Relaxed crystal structures

TlAs4O6Br (P6/mmm), relaxed in vdW-DF3-opt2:
{"group": "P6/mmm", "cell": {"a": 5.308, "c": 9.037}, "sites": [["Tl", "1a", 0, 0, 0], ["As", "4h", "1/3", "2/3", 0.2967], ["O", "6i", 0.5, 0, 0.1872], ["Br", "1b", 0, 0, 0.5]]}

KAs4O6Cl (P6/mmm), relaxed in vdW-DF3-opt2:
{"group": "P6/mmm", "cell": {"a": 5.28, "c": 8.795}, "sites": [["K", "1a", 0, 0, 0], ["As", "4h", "1/3", "2/3", 0.2948], ["O", "6i", 0.5, 0, 0.1818], ["Cl", "1b", 0, 0, 0.5]]}

CsAs4O6Cl (P6/mmm), relaxed in vdW-DF3-opt2:
{"group": "P6/mmm", "cell": {"a": 5.302, "c": 9.416}, "sites": [["Cs", "1a", 0, 0, 0], ["As", "4h", "1/3", "2/3", 0.3083], ["O", "6i", 0.5, 0, 0.2032], ["Cl", "1b", 0, 0, 0.5]]}

KAs4O6I (P6/mmm), relaxed in vdW-DF3-opt2:
{"group": "P6/mmm", "cell": {"a": 5.316, "c": 9.043}, "sites": [["K", "1a", 0, 0, 0], ["As", "4h", "1/3", "2/3", 0.2854], ["O", "6i", 0.5, 0, 0.1757], ["I", "1b", 0, 0, 0.5]]}

CsAs4O6F (P6/mmm), relaxed in vdW-DF3-opt2:
{"group": "P6/mmm", "cell": {"a": 5.276, "c": 9.389}, "sites": [["Cs", "1a", 0, 0, 0], ["As", "4h", "1/3", "2/3", 0.3119], ["O", "6i", 0.5, 0, 0.2063], ["F", "1b", 0, 0, 0.5]]}

NeArAs4O6 (P6/mmm), relaxed in vdW-DF3-opt2:
{"group": "P6/mmm", "cell": {"a": 5.341, "c": 9.531}, "sites": [["Ne", "1a", 0, 0, 0], ["As", "4h", "1/3", "2/3", 0.2664], ["O", "6i", 0.5, 0, 0.1692], ["Ar", "1b", 0, 0, 0.5]]}

NeArAs4O6 (Cm), relaxed in vdW-DF3-opt2:
{"group": "Cm", "cell": {"a": 6.814, "b": 19.212, "c": 4.519, "beta": 128.89}, "sites": [["As", "4b", 0.258, 0.1465, 0.218], ["As", "4b", 0.3513, 0.3169, 0.3322], ["O", "4b", 0.4357, 0.2261, 0.3598], ["O", "4b", 0.6597, 0.35, 0.5081], ["O", "4b", 0.9459, 0.1742, 0.806], ["Ar", "2a", 0.7992, 0, 0.8242], ["Ne", "2a", 0.3165, 0, 0.8096]]}

NeAs4XeO6 (Cm), relaxed in vdW-DF3-opt2:
{"group": "Cm", "cell": {"a": 6.861, "b": 19.942, "c": 4.519, "beta": 128.23}, "sites": [["As", "4b", 0.258, 0.1505, 0.218], ["As", "4b", 0.3587, 0.3137, 0.3426], ["O", "4b", 0.4396, 0.2261, 0.3638], ["O", "4b", 0.6622, 0.3456, 0.5119], ["O", "4b", 0.9528, 0.1791, 0.8156], ["Xe", "2a", 0.7776, 0, 0.8242], ["Ne", "2a", 0.2742, 0, 0.8033]]}

As4XeKrO6 (P1), relaxed in vdW-DF3-opt2:
{"group": "P1", "cell": {"a": 5.37, "b": 4.512, "c": 11.385, "alpha": 86.93, "beta": 89, "gamma": 93.03}, "sites": [["As", "1a", 0.258, 0.04, 0.3358], ["As", "1a", 0.7446, 0.491, 0.6873], ["As", "1a", 0.3469, -0.0247, 0.6218], ["As", "1a", 0.8552, 0.5068, 0.4021], ["O", "1a", 0.4363, 0.0567, 0.4682], ["O", "1a", 0.9357, 0.5436, 0.5554], ["O", "1a", 0.6492, 0.1017, 0.6792], ["O", "1a", 0.1616, 0.6488, 0.3436], ["O", "1a", 0.9495, 0.1295, 0.3862], ["O", "1a", 0.4414, 0.5943, 0.6358], ["Xe", "1a", 0.6963, 0.6905, 0.0849], ["Kr", "1a", 0.2047, 0.211, 0.9199]]}

As4XeKrO6 (P1), relaxed in vdW-DF3-opt2:
{"group": "P1", "cell": {"a": 5.348, "b": 4.514, "c": 13.21, "alpha": 71.24, "beta": 67.74, "gamma": 92.62}, "sites": [["As", "1a", 0.343, 0.125, 0.3304], ["As", "1a", 0.4985, 0.2753, 0.6828], ["As", "1a", 0.1624, 0.821, 0.6159], ["As", "1a", 0.8765, 0.538, 0.3969], ["O", "1a", 0.3992, 0.0294, 0.4627], ["O", "1a", 0.8121, 0.4412, 0.5504], ["O", "1a", 0.4093, -0.1059, 0.6749], ["O", "1a", 0.2385, 0.7269, 0.3393], ["O", "1a", -0.0133, 0.1741, 0.3808], ["O", "1a", 0.2404, 0.4248, 0.6324], ["Xe", "1a", 1.0117, -0.029, 0.0795], ["Kr", "1a", 0.6726, 0.6348, 0.9145]]}

As4XeKrO6 (F-43m), relaxed in vdW-DF3-opt2:
{"group": "F-43m", "cell": {"a": 10.688}, "sites": [["As", "16e", 0.1066, 0.1066, 0.1066], ["O", "24f", 0.1833, 0, 0], ["Xe", "4d", 0.75, 0.75, 0.75], ["Kr", "4b", 0.5, 0.5, 0.5]]}
